Relaxed point defects in Co7NiSi16 (Fm-3m)

Each is one defect in a periodic cell, named by the atoms that it adds and removes. Nearby atoms may have rearranged, and its site needn't be the most stable one. Unless it was free, the lattice is the bulk crystal's, which may come from another functional.

One interstitial C atom (CCo28Ni4Si64), relaxed in PBEsol with the lattice free:
97
Lattice="0 0 -10.6443 10.6683 0 0 0 -10.6443 0" pbc="T T T"
Si 9.31 -9.344 -9.351
Si 9.31 -1.302 -9.351
Si 4.037 -9.299 -9.305
Si 6.677 -9.289 -9.296
Si 3.966 -6.663 -9.325
Si 1.309 -6.646 -9.314
Si 6.63 -6.649 -9.335
Si 9.267 -6.644 -9.305
Si 1.309 -4 -9.314
Si 3.966 -3.983 -9.325
Si 6.63 -3.998 -9.335
Si 9.267 -4.002 -9.305
Si 6.677 -1.357 -9.296
Si 4.037 -1.348 -9.305
Si 1.355 -9.126 -9.132
Si 1.355 -1.521 -9.132
Co 2.638 -0.001 -8.071
Co 5.315 -7.977 -7.983
Co 10.588 -7.998 -8.004
Co 2.619 -5.323 -8.004
Co 7.951 -5.323 -7.986
Co 5.315 -2.67 -7.983
Co 10.588 -2.649 -8.004
Co 7.999 -0.001 -8.002
Si 1.309 -9.308 -6.652
Si 3.966 -9.318 -6.67
Si 6.63 -9.328 -6.655
Si 9.267 -9.299 -6.65
Si 1.276 -6.65 -6.657
Si 3.935 -6.674 -6.68
Si 6.638 -6.66 -6.666
Si 9.29 -6.648 -6.655
Si 1.276 -3.996 -6.657
Si 3.935 -3.973 -6.68
Si 6.638 -3.987 -6.666
Si 9.29 -3.998 -6.655
Si 1.309 -1.338 -6.652
Si 3.966 -1.328 -6.67
Si 6.63 -1.318 -6.655
Si 9.267 -1.348 -6.65
Co 2.619 -7.998 -5.33
Co 7.951 -7.98 -5.33
Ni 5.274 -5.323 -5.33
Co 10.627 -5.323 -5.33
Co 7.951 -2.666 -5.33
Co 2.619 -2.648 -5.33
Co 5.273 -0.001 -5.33
Ni 10.633 -0.001 -5.33
Si 1.309 -9.308 -4.007
Si 3.966 -9.318 -3.99
Si 6.63 -9.328 -4.004
Si 9.267 -9.299 -4.009
Si 1.276 -6.65 -4.002
Si 3.935 -6.674 -3.979
Si 6.638 -6.66 -3.993
Si 9.29 -6.648 -4.005
Si 1.276 -3.996 -4.002
Si 3.935 -3.973 -3.979
Si 6.638 -3.987 -3.993
Si 9.29 -3.998 -4.005
Si 1.309 -1.338 -4.007
Si 3.966 -1.328 -3.99
Si 6.63 -1.318 -4.004
Si 9.267 -1.348 -4.009
Co 5.315 -7.977 -2.676
Co 10.588 -7.998 -2.655
Co 2.619 -5.323 -2.655
Co 7.951 -5.323 -2.673
Co 5.315 -2.67 -2.676
Co 10.588 -2.649 -2.655
Co 7.999 -0.001 -2.657
Co 2.638 -0.001 -2.588
Si 1.355 -9.126 -1.527
Si 1.355 -1.521 -1.527
Si 4.037 -9.299 -1.354
Si 6.677 -9.289 -1.363
Si 9.267 -6.644 -1.354
Si 9.267 -4.002 -1.354
Si 6.677 -1.357 -1.363
Si 4.037 -1.348 -1.354
Si 9.31 -9.344 -1.308
Si 3.966 -6.663 -1.335
Si 1.309 -6.646 -1.345
Si 6.63 -6.649 -1.325
Si 1.309 -4 -1.345
Si 3.966 -3.983 -1.335
Si 6.63 -3.998 -1.325
Si 9.31 -1.302 -1.308
Co 2.638 -8.065 -0.007
Co 7.999 -7.996 -0.007
Co 5.273 -5.323 -0.007
Ni 10.633 -5.323 -0.007
Co 7.999 -2.651 -0.007
Co 2.638 -2.582 -0.007
Co 1.676 -0.001 -0.007
Ni 5.38 -0.001 -0.007
C 10.271 -0.001 -0.007
